Relaxed structures from a DFT study of these cases:
- Ge in place of one Si atom in the top plane of the Si-terminated TaSi2(10-12) surface
- Ge in place of one Si atom 0.4 Å below the Si-terminated TaSi2(10-12) surface
- Ge in place of one Si atom 1.9 Å below the Si-terminated TaSi2(10-12) surface
- Ge in place of one Si atom 4.2 Å below the Si-terminated TaSi2(10-12) surface

They can include metastable forms, forms that only their symmetry keeps from distorting, and reference structures, such as a clean host or a free molecule. Many lattices were held, and may come from another functional. Learned potentials proposed many of the starting structures, and made any amorphous part.

A slab (1 Ge, 51 Si and 24 Ta atoms), relaxed in rev-vdW-DF2 with the first 24 atoms held:
76
Lattice="9.6002 0 0 0 10.607 0 0 0 23.9" pbc="T T F"
Si 1.147 6.573 5.538
Si 5.947 6.573 5.538
Si 3.547 10.157 5.5
Si 8.347 10.157 5.5
Si 2.4 2.47 5.988
Si 7.2 2.47 5.988
Si 3.654 5.536 6.361
Si 8.454 5.536 6.361
Ta 1.2 9.047 6.38
Ta 6 9.047 6.38
Ta 0 1.433 6.81
Ta 4.8 1.433 6.81
Ta 1.2 4.425 7.24
Ta 6 4.425 7.24
Si 3.654 7.937 7.259
Si 8.454 7.937 7.259
Si 2.4 0.395 7.632
Si 7.2 0.395 7.632
Si 3.547 3.315 8.12
Si 8.347 3.315 8.12
Si 1.147 6.899 8.082
Si 5.947 6.899 8.082
Si 0 9.819 8.569
Si 4.8 9.819 8.569
Si 1.25 2.265 8.934
Si 6.05 2.264 8.932
Ta 3.588 5.785 8.978
Ta 8.388 5.785 8.977
Ta 2.388 8.769 9.41
Ta 7.189 8.769 9.41
Ta 3.593 1.161 9.829
Ta 8.392 1.161 9.83
Si 1.243 4.67 9.829
Si 6.043 4.669 9.828
Si 4.787 7.749 10.216
Si 9.588 7.749 10.217
Si 1.131 0.053 10.722
Si 5.932 0.052 10.721
Si 8.35 3.649 10.698
Si 3.549 3.65 10.7
Si 2.381 6.567 11.156
Si 7.182 6.568 11.153
Ta 1.205 2.539 11.558
Ta 6.005 2.537 11.552
Si 3.644 9.637 11.551
Si 8.445 9.637 11.551
Ta 0.002 5.561 11.977
Ta 4.803 5.565 11.972
Si 3.665 1.433 12.431
Si 8.464 1.436 12.433
Ta 1.172 8.515 12.409
Ta 5.973 8.516 12.406
Si 2.382 4.513 12.802
Si 7.177 4.513 12.79
Si 3.521 7.412 13.278
Si 8.319 7.41 13.277
Si 1.163 0.35 13.355
Si 5.962 0.352 13.355
Si 4.795 3.277 13.802
Si 9.594 3.281 13.807
Ta 3.565 9.873 14.125
Ta 8.362 9.872 14.123
Si 1.185 6.424 14.3
Si 5.986 6.427 14.303
Ta 2.397 2.293 14.49
Ta 7.191 2.302 14.49
Ta 3.612 5.257 14.923
Ta 8.389 5.257 14.923
Si 1.196 8.901 15.053
Si 5.999 8.903 15.052
Si 0.051 1.263 15.34
Si 4.851 1.269 15.344
Si 5.974 4.348 15.71
Si 3.887 7.684 15.679
Si 8.681 7.686 15.677
Ge 1.168 4.344 15.85

A slab (1 Ge, 51 Si and 24 Ta atoms), relaxed in rev-vdW-DF2 with the first 24 atoms held:
76
Lattice="9.6002 0 0 0 10.607 0 0 0 23.9" pbc="T T F"
Si 1.147 6.573 5.538
Si 5.947 6.573 5.538
Si 3.547 10.157 5.5
Si 8.347 10.157 5.5
Si 2.4 2.47 5.988
Si 7.2 2.47 5.988
Si 3.654 5.536 6.361
Si 8.454 5.536 6.361
Ta 1.2 9.047 6.38
Ta 6 9.047 6.38
Ta 0 1.433 6.81
Ta 4.8 1.433 6.81
Ta 1.2 4.425 7.24
Ta 6 4.425 7.24
Si 3.654 7.937 7.259
Si 8.454 7.937 7.259
Si 2.4 0.395 7.632
Si 7.2 0.395 7.632
Si 3.547 3.315 8.12
Si 8.347 3.315 8.12
Si 1.147 6.899 8.082
Si 5.947 6.899 8.082
Si 0 9.819 8.569
Si 4.8 9.819 8.569
Si 1.25 2.263 8.934
Si 6.051 2.264 8.932
Ta 3.588 5.786 8.977
Ta 8.389 5.785 8.978
Ta 2.388 8.769 9.409
Ta 7.188 8.77 9.409
Ta 3.592 1.161 9.829
Ta 8.393 1.16 9.833
Si 1.243 4.668 9.828
Si 6.044 4.669 9.828
Si 9.588 7.749 10.217
Si 4.787 7.75 10.216
Si 1.132 0.052 10.724
Si 5.931 0.053 10.721
Si 3.55 3.65 10.697
Si 8.351 3.647 10.699
Si 2.38 6.57 11.153
Si 7.182 6.569 11.154
Si 8.443 9.634 11.549
Ta 1.205 2.537 11.557
Ta 6.005 2.537 11.553
Si 3.642 9.637 11.552
Ta 0.002 5.562 11.971
Ta 4.802 5.566 11.97
Si 3.662 1.434 12.431
Si 8.466 1.426 12.444
Ta 1.172 8.517 12.408
Ta 5.972 8.516 12.408
Si 2.378 4.517 12.79
Si 7.178 4.514 12.79
Si 3.518 7.411 13.278
Si 8.317 7.405 13.279
Si 1.151 0.361 13.366
Si 5.962 0.354 13.353
Si 4.794 3.28 13.8
Si 9.595 3.268 13.812
Ta 3.562 9.872 14.125
Ta 8.356 9.861 14.121
Si 1.18 6.43 14.301
Si 5.98 6.429 14.304
Ta 2.404 2.311 14.491
Ta 7.179 2.311 14.489
Ta 3.597 5.257 14.921
Ta 8.397 5.251 14.922
Si 1.191 8.913 15.05
Si 5.994 8.907 15.053
Si 4.852 1.271 15.344
Ge 0.072 1.241 15.512
Si 1.177 4.363 15.704
Si 5.969 4.354 15.707
Si 3.878 7.684 15.679
Si 8.684 7.677 15.679

A slab (1 Ge, 51 Si and 24 Ta atoms), relaxed in rev-vdW-DF2 with the first 24 atoms held:
76
Lattice="9.6002 0 0 0 10.607 0 0 0 23.9" pbc="T T F"
Si 1.147 6.573 5.538
Si 5.947 6.573 5.538
Si 3.547 10.157 5.5
Si 8.347 10.157 5.5
Si 2.4 2.47 5.988
Si 7.2 2.47 5.988
Si 3.654 5.536 6.361
Si 8.454 5.536 6.361
Ta 1.2 9.047 6.38
Ta 6 9.047 6.38
Ta 0 1.433 6.81
Ta 4.8 1.433 6.81
Ta 1.2 4.425 7.24
Ta 6 4.425 7.24
Si 3.654 7.937 7.259
Si 8.454 7.937 7.259
Si 2.4 0.395 7.632
Si 7.2 0.395 7.632
Si 3.547 3.315 8.12
Si 8.347 3.315 8.12
Si 1.147 6.899 8.082
Si 5.947 6.899 8.082
Si 0 9.819 8.569
Si 4.8 9.819 8.569
Si 1.251 2.266 8.931
Si 6.051 2.264 8.933
Ta 3.589 5.786 8.978
Ta 8.389 5.785 8.978
Ta 2.388 8.769 9.41
Ta 7.187 8.77 9.409
Ta 3.591 1.161 9.831
Ta 8.392 1.16 9.83
Si 1.244 4.67 9.829
Si 6.046 4.671 9.83
Si 4.788 7.75 10.215
Si 9.591 7.749 10.216
Si 1.131 0.051 10.719
Si 5.929 0.051 10.723
Si 3.554 3.65 10.697
Si 8.351 3.651 10.703
Si 2.38 6.572 11.155
Si 7.184 6.571 11.155
Ta 1.211 2.533 11.546
Ta 6.006 2.537 11.558
Si 3.643 9.636 11.553
Si 8.442 9.628 11.552
Ta 0.002 5.571 11.971
Ta 4.802 5.57 11.971
Si 3.664 1.435 12.436
Si 8.443 1.408 12.424
Ta 1.17 8.518 12.415
Ta 5.969 8.514 12.409
Si 2.394 4.518 12.786
Si 7.165 4.525 12.802
Si 1.167 0.363 13.335
Si 3.514 7.411 13.282
Si 8.315 7.408 13.292
Si 5.951 0.347 13.358
Si 4.795 3.273 13.81
Ge 9.594 3.282 13.831
Ta 3.563 9.871 14.129
Ta 8.362 9.875 14.127
Si 1.177 6.428 14.309
Si 5.978 6.434 14.313
Ta 2.41 2.294 14.51
Ta 7.171 2.288 14.494
Ta 3.599 5.253 14.927
Ta 8.386 5.277 14.946
Si 1.191 8.933 15.063
Si 5.995 8.906 15.055
Si 0.111 1.17 15.387
Si 4.855 1.269 15.356
Si 5.971 4.348 15.711
Si 3.877 7.682 15.681
Si 8.704 7.694 15.693
Si 1.198 4.393 15.766

A slab (1 Ge, 51 Si and 24 Ta atoms), relaxed in rev-vdW-DF2 with the first 24 atoms held:
76
Lattice="9.6002 0 0 0 10.607 0 0 0 23.9" pbc="T T F"
Si 1.147 6.573 5.538
Si 5.947 6.573 5.538
Si 3.547 10.157 5.5
Si 8.347 10.157 5.5
Si 2.4 2.47 5.988
Si 7.2 2.47 5.988
Si 3.654 5.536 6.361
Si 8.454 5.536 6.361
Ta 1.2 9.047 6.38
Ta 6 9.047 6.38
Ta 0 1.433 6.81
Ta 4.8 1.433 6.81
Ta 1.2 4.425 7.24
Ta 6 4.425 7.24
Si 3.654 7.937 7.259
Si 8.454 7.937 7.259
Si 2.4 0.395 7.632
Si 7.2 0.395 7.632
Si 3.547 3.315 8.12
Si 8.347 3.315 8.12
Si 1.147 6.899 8.082
Si 5.947 6.899 8.082
Si 0 9.819 8.569
Si 4.8 9.819 8.569
Si 1.252 2.267 8.932
Si 6.053 2.267 8.932
Ta 3.589 5.785 8.978
Ta 8.386 5.786 8.978
Ta 2.39 8.768 9.412
Ta 7.182 8.765 9.397
Ta 3.594 1.162 9.831
Ta 8.395 1.175 9.826
Si 1.244 4.671 9.831
Si 6.043 4.671 9.831
Si 0.011 7.727 10.208
Si 4.79 7.747 10.217
Si 1.158 0.064 10.715
Si 5.916 0.052 10.717
Si 3.552 3.649 10.699
Si 8.351 3.656 10.698
Si 2.387 6.563 11.159
Si 7.182 6.569 11.161
Ta 1.205 2.54 11.557
Ta 6.007 2.537 11.555
Si 3.644 9.633 11.556
Ge 8.428 9.63 11.571
Ta 0.004 5.566 11.979
Ta 4.804 5.561 11.978
Si 3.666 1.432 12.438
Si 8.467 1.471 12.442
Ta 1.189 8.508 12.418
Ta 5.956 8.506 12.421
Si 2.381 4.513 12.796
Si 7.181 4.514 12.799
Si 3.518 7.402 13.29
Si 8.313 7.397 13.313
Si 1.166 0.351 13.359
Si 5.967 0.35 13.363
Si 0.002 3.281 13.815
Si 4.799 3.275 13.806
Ta 3.567 9.867 14.13
Ta 8.368 9.872 14.17
Si 1.183 6.425 14.315
Si 5.982 6.423 14.317
Ta 2.395 2.304 14.498
Ta 7.193 2.303 14.504
Ta 3.6 5.248 14.93
Ta 8.4 5.249 14.937
Si 1.205 8.904 15.063
Si 5.995 8.909 15.067
Si 4.854 1.263 15.349
Si 0.063 1.264 15.355
Si 1.177 4.348 15.72
Si 5.971 4.345 15.717
Si 3.888 7.677 15.69
Si 8.701 7.673 15.709
